Relaxed crystal structures

TiTaMo (C2/m), relaxed in r2SCAN:
{"group": "C2/m", "cell": {"a": 9.747, "b": 4.486, "c": 5.582, "beta": 124.79}, "sites": [["Ti", "4i", 0.0193, 0, 0.2653], ["Ta", "4i", 0.3258, 0, 0.8976], ["Mo", "4i", 0.3398, 0, 0.4148]]}

KMoS (P63/m), relaxed in r2SCAN:
{"group": "P6_3/m", "cell": {"a": 12.93, "c": 4.429}, "sites": [["K", "6h", 0.4323, 0.1529, 0.25], ["Mo", "6h", 0.1155, 0.9965, 0.25], ["S", "6h", 0.2282, 0.2236, 0.25]]}

KMoAs (P63/m), relaxed in r2SCAN:
{"group": "P6_3/m", "cell": {"a": 11.336, "c": 4.535}, "sites": [["K", "6h", 0.4778, 0.1144, 0.25], ["Mo", "6h", 0.1235, 0.9772, 0.25], ["As", "6h", 0.2902, 0.2475, 0.25]]}

MoHS (R3m), relaxed in r2SCAN:
{"group": "R3m", "cell": {"a": 3.006, "c": 16.918}, "sites": [["Mo", "3a", 0, 0, 0], ["S", "3a", 0, 0, 0.427], ["H", "3a", 0, 0, 0.2729]]}

MoHS (Pm), relaxed in r2SCAN:
{"group": "Pm", "cell": {"a": 5.215, "b": 3.056, "c": 5.794, "beta": 93.5}, "sites": [["Mo", "1a", 0.025, 0, 0], ["Mo", "1b", 0.4756, 0.5, 0.0088], ["S", "1a", 0.3574, 0, 0.2866], ["S", "1b", 0.8573, 0.5, 0.2652], ["H", "1a", 0.6562, 0, 0.8642], ["H", "1b", 0.1505, 0.5, 0.8164]]}

MoNCl (Pmmn), relaxed in r2SCAN:
{"group": "Pmmn", "origin": 1, "cell": {"a": 4.006, "b": 3.364, "c": 7.714}, "sites": [["Mo", "2b", 0, 0.5, 0.0788], ["N", "2a", 0, 0, 0.9102], ["Cl", "2a", 0, 0, 0.319]]}

MoNCl (P21/m), relaxed in r2SCAN:
{"group": "P2_1/m", "cell": {"a": 6.255, "b": 3.99, "c": 7.998, "beta": 90.24}, "sites": [["Mo", "2e", 0.654, 0.25, 0.0813], ["Mo", "2e", 0.0978, 0.25, 0.0965], ["N", "2e", 0.8904, 0.25, 0.8878], ["N", "2e", 0.3624, 0.25, 0.9164], ["Cl", "2e", 0.8652, 0.25, 0.3334], ["Cl", "2e", 0.3802, 0.25, 0.3111]]}

MoON (Pmn21), relaxed in r2SCAN:
{"group": "Pmn2_1", "cell": {"a": 2.869, "b": 4.836, "c": 4.904}, "sites": [["Mo", "2a", 0, 0.2726, 0.01], ["N", "2a", 0, 0.5397, 0.2653], ["O", "2a", 0, 0.9666, 0.6583]]}

MoON (Pmmn), relaxed in r2SCAN:
{"group": "Pmmn", "origin": 1, "cell": {"a": 4.051, "b": 3.048, "c": 5.893}, "sites": [["Mo", "2b", 0, 0.5, 0.1346], ["N", "2a", 0, 0, 0.8711], ["O", "2a", 0, 0, 0.3251]]}

MoON (P21/m), relaxed in r2SCAN:
{"group": "P2_1/m", "cell": {"a": 3.201, "b": 3.843, "c": 6.127, "beta": 91.03}, "sites": [["Mo", "2e", 0.1295, 0.25, 0.1483], ["O", "2e", 0.7429, 0.25, 0.3452], ["N", "2e", 0.7105, 0.25, 0.9014]]}

MoON (I41md), relaxed in r2SCAN:
{"group": "I4_1md", "cell": {"a": 3.806, "c": 10.439}, "sites": [["Mo", "4a", 0, 0, 0], ["N", "4a", 0, 0, 0.1775], ["O", "4a", 0, 0, 0.7536]]}

MoNF (Pc), relaxed in r2SCAN:
{"group": "Pc", "cell": {"a": 5.36, "b": 5.338, "c": 5.783, "beta": 116.02}, "sites": [["Mo", "2a", 0, 0.0988, 0], ["Mo", "2a", 0.4514, 0.3532, 0.5007], ["N", "2a", 0.2907, 0.3693, 0.1384], ["N", "2a", 0.7962, 0.1195, 0.6361], ["F", "2a", 0.33, 0.123, 0.7069], ["F", "2a", 0.7251, 0.4036, 0.9472]]}

MoON (P-6m2), relaxed in r2SCAN:
{"group": "P-6m2", "cell": {"a": 3.363, "c": 3.808}, "sites": [["Mo", "1a", 0, 0, 0], ["O", "1b", 0, 0, 0.5], ["N", "1c", "1/3", "2/3", 0]]}

MoCoP (Pnma), relaxed in r2SCAN:
{"group": "Pnma", "cell": {"a": 5.79, "b": 3.71, "c": 6.676}, "sites": [["Mo", "4c", 0.0315, 0.25, 0.6694], ["Co", "4c", 0.1396, 0.25, 0.0668], ["P", "4c", 0.7674, 0.25, 0.1192]]}

MoON (Pc), relaxed in r2SCAN:
{"group": "Pc", "cell": {"a": 4.995, "b": 5.546, "c": 5.041, "beta": 103.38}, "sites": [["Mo", "2a", 0, 0.1337, 0], ["Mo", "2a", 0.4958, 0.3428, 0.5925], ["N", "2a", 0.2923, 0.3515, 0.2479], ["N", "2a", 0.762, 0.1039, 0.5921], ["O", "2a", 0.2605, 0.132, 0.7497], ["O", "2a", 0.7402, 0.3975, 1.0059]]}
